Relaxed structures: Fm-3m MgSe(100) on P-3m1 Pr2O3(0001)

5 cells of MgSe(100) on 6 of Pr2O3(0001), with [011] along [11-20]; the film is strained by +4.7% and +0.7% in the plane and −1.3% along its normal. The learned potential PET-MAD placed the film on the substrate, for up to three pairs of terminations. DFT then relaxed up to 6 Å on each side of the interface, with the rest of the substrate held and the rest of the film rigid, and the same atoms of each slab alone.

The interface (35 Mg, 54 O, 36 Pr and 35 Se atoms), relaxed in r2SCAN+rVV10:
160
Lattice="3.8818 0 0 0 20.1704 0 0 0 50.4" pbc="T T F"
O 3.881 2.239 7.542
O 1.94 5.6 7.542
O 3.881 8.962 7.542
O 1.94 12.324 7.542
O 3.881 15.686 7.542
O 1.94 19.047 7.542
Pr 1.939 1.116 8.199
Pr 3.88 4.478 8.199
Pr 1.939 7.84 8.199
Pr 3.88 11.202 8.199
Pr 1.939 14.563 8.199
Pr 3.88 17.925 8.199
O 0.003 0.006 9.752
O 1.944 3.368 9.752
O 0.003 6.73 9.752
O 1.944 10.091 9.752
O 0.003 13.453 9.752
O 1.944 16.815 9.752
Pr 3.88 2.24 11.266
Pr 1.939 5.601 11.266
Pr 3.88 8.963 11.266
Pr 1.939 12.325 11.266
Pr 3.88 15.686 11.266
Pr 1.939 19.048 11.266
O 1.943 1.121 11.949
O 0.002 4.483 11.949
O 1.943 7.845 11.949
O 0.002 11.207 11.949
O 1.943 14.568 11.949
O 0.002 17.93 11.949
O 0 2.241 13.741
O 1.941 5.603 13.741
O 0 8.965 13.741
O 1.941 12.326 13.741
O 0 15.688 13.741
O 1.941 19.05 13.741
Pr 1.941 1.121 14.39
Pr 0 4.482 14.39
Pr 1.941 7.844 14.39
Pr 0 11.206 14.39
Pr 1.941 14.568 14.39
Pr 0 17.929 14.39
O 0 0 15.877
O 1.941 3.362 15.877
O 0 6.723 15.877
O 1.941 10.085 15.877
O 0 13.447 15.877
O 1.941 16.809 15.877
Pr 0 2.241 17.364
Pr 1.941 5.603 17.364
Pr 0 8.965 17.364
Pr 1.941 12.326 17.364
Pr 0 15.688 17.364
Pr 1.941 19.05 17.364
O 1.941 1.121 18.013
O 0 4.482 18.013
O 1.941 7.844 18.013
O 0 11.206 18.013
O 1.941 14.568 18.013
O 0 17.929 18.013
O 1.893 12.218 19.711
O 1.934 19.137 19.702
O 0.018 2.335 19.814
O 2.019 5.559 19.814
O 0.002 8.847 19.785
O 3.824 15.722 20.13
Pr 1.887 14.375 20.441
Pr 1.944 1.139 20.46
Pr 0.084 4.533 20.455
Pr 1.925 7.839 20.485
Pr 3.831 11.121 20.454
Pr 3.879 18.105 20.462
O 0.137 0.213 21.891
O 1.832 10.004 21.935
O 3.785 13.023 21.855
O 0.376 6.582 22.081
O 1.775 17.49 22.088
O 1.852 3.109 22.325
O 1.827 14.751 22.769
Pr 3.755 15.876 23.026
Pr 3.766 2.233 23.52
Pr 1.826 12.601 23.481
Pr 1.796 5.67 23.785
Pr 0.626 9.18 23.761
Pr 1.576 19.019 23.838
O 3.729 11.295 24.277
O 3.686 4.463 24.441
O 2.629 7.911 24.422
O 3.586 17.58 24.466
O 3.455 0.246 24.613
Se 3.785 14.238 25.607
Mg 3.54 11.746 26.262
Mg 3.521 16.836 26.302
Se 1.567 2.302 26.374
Mg 3.504 4.152 26.465
Mg 3.038 7.939 26.481
Mg 3.476 0.281 26.563
Se 1.22 6.185 26.705
Se 1.52 10.064 26.654
Se 1.567 18.502 26.843
Se 3.385 12.315 29.135
Mg 1.472 2.227 29.249
Se 3.408 16.218 29.176
Se 3.443 0.272 29.285
Se 3.363 4.186 29.252
Mg 1.423 6.209 29.329
Se 3.367 8.213 29.289
Mg 1.428 10.198 29.284
Mg 1.444 14.271 29.315
Mg 1.464 18.34 29.354
Mg 3.393 0.169 31.955
Se 1.452 2.186 31.955
Mg 3.393 4.203 31.955
Se 1.452 6.22 31.955
Mg 3.393 8.237 31.955
Se 1.452 10.254 31.955
Mg 3.393 12.271 31.955
Se 1.452 14.288 31.955
Mg 3.393 16.305 31.955
Se 1.452 18.322 31.955
Se 3.393 0.169 34.645
Mg 1.452 2.186 34.645
Se 3.393 4.203 34.645
Mg 1.452 6.22 34.645
Se 3.393 8.237 34.645
Mg 1.452 10.254 34.645
Se 3.393 12.271 34.645
Mg 1.452 14.288 34.645
Se 3.393 16.305 34.645
Mg 1.452 18.322 34.645
Mg 3.393 0.169 37.335
Se 1.452 2.186 37.335
Mg 3.393 4.203 37.335
Se 1.452 6.22 37.335
Mg 3.393 8.237 37.335
Se 1.452 10.254 37.335
Mg 3.393 12.271 37.335
Se 1.452 14.288 37.335
Mg 3.393 16.305 37.335
Se 1.452 18.322 37.335
Se 3.392 0.165 39.988
Se 3.392 4.199 39.988
Se 3.392 8.233 39.988
Se 3.392 12.267 39.988
Se 3.392 16.301 39.988
Mg 1.458 2.189 40.081
Mg 1.458 6.223 40.081
Mg 1.458 10.257 40.081
Mg 1.458 14.291 40.081
Mg 1.458 18.325 40.081
Mg 3.393 0.17 42.586
Mg 3.393 4.204 42.586
Mg 3.393 8.238 42.586
Mg 3.393 12.272 42.586
Mg 3.393 16.306 42.586
Se 1.451 2.18 42.785
Se 1.451 6.214 42.785
Se 1.451 10.248 42.785
Se 1.451 14.283 42.785
Se 1.451 18.317 42.785

The strained slab of Fm-3m MgSe(100) alone (35 Mg and 35 Se atoms), relaxed in r2SCAN+rVV10:
70
Lattice="3.8818 0 0 0 20.1704 0 0 0 30.24" pbc="T T F"
Se 1.438 2.19 6.962
Se 1.438 6.224 6.962
Se 1.438 10.258 6.962
Se 1.438 14.292 6.962
Se 1.438 18.326 6.962
Mg 3.378 0.174 7.181
Mg 3.378 4.208 7.181
Mg 3.378 8.242 7.181
Mg 3.378 12.276 7.181
Mg 3.378 16.31 7.181
Mg 1.439 2.191 9.682
Mg 1.439 6.225 9.682
Mg 1.439 10.259 9.682
Mg 1.439 14.293 9.682
Mg 1.439 18.327 9.682
Se 3.38 0.173 9.768
Se 3.38 4.207 9.768
Se 3.38 8.241 9.768
Se 3.38 12.275 9.768
Se 3.38 16.309 9.768
Mg 3.38 0.174 12.43
Se 1.439 2.191 12.43
Mg 3.38 4.208 12.43
Se 1.439 6.225 12.43
Mg 3.38 8.242 12.43
Se 1.439 10.259 12.43
Mg 3.38 12.276 12.43
Se 1.439 14.293 12.43
Mg 3.38 16.31 12.43
Se 1.439 18.328 12.43
Se 3.38 0.174 15.12
Mg 1.439 2.191 15.12
Se 3.38 4.208 15.12
Mg 1.439 6.225 15.12
Se 3.38 8.242 15.12
Mg 1.439 10.259 15.12
Se 3.38 12.276 15.12
Mg 1.439 14.293 15.12
Se 3.38 16.31 15.12
Mg 1.439 18.328 15.12
Mg 3.38 0.174 17.81
Se 1.439 2.191 17.81
Mg 3.38 4.208 17.81
Se 1.439 6.225 17.81
Mg 3.38 8.242 17.81
Se 1.439 10.259 17.81
Mg 3.38 12.276 17.81
Se 1.439 14.293 17.81
Mg 3.38 16.31 17.81
Se 1.439 18.328 17.81
Se 3.379 0.17 20.463
Se 3.379 4.204 20.463
Se 3.379 8.238 20.463
Se 3.379 12.272 20.463
Se 3.379 16.306 20.463
Mg 1.445 2.194 20.556
Mg 1.445 6.229 20.556
Mg 1.445 10.263 20.556
Mg 1.445 14.297 20.556
Mg 1.445 18.331 20.556
Mg 3.38 0.175 23.06
Mg 3.38 4.209 23.06
Mg 3.38 8.243 23.06
Mg 3.38 12.277 23.06
Mg 3.38 16.311 23.06
Se 1.439 2.186 23.26
Se 1.439 6.22 23.26
Se 1.439 10.254 23.26
Se 1.439 14.288 23.26
Se 1.439 18.322 23.26
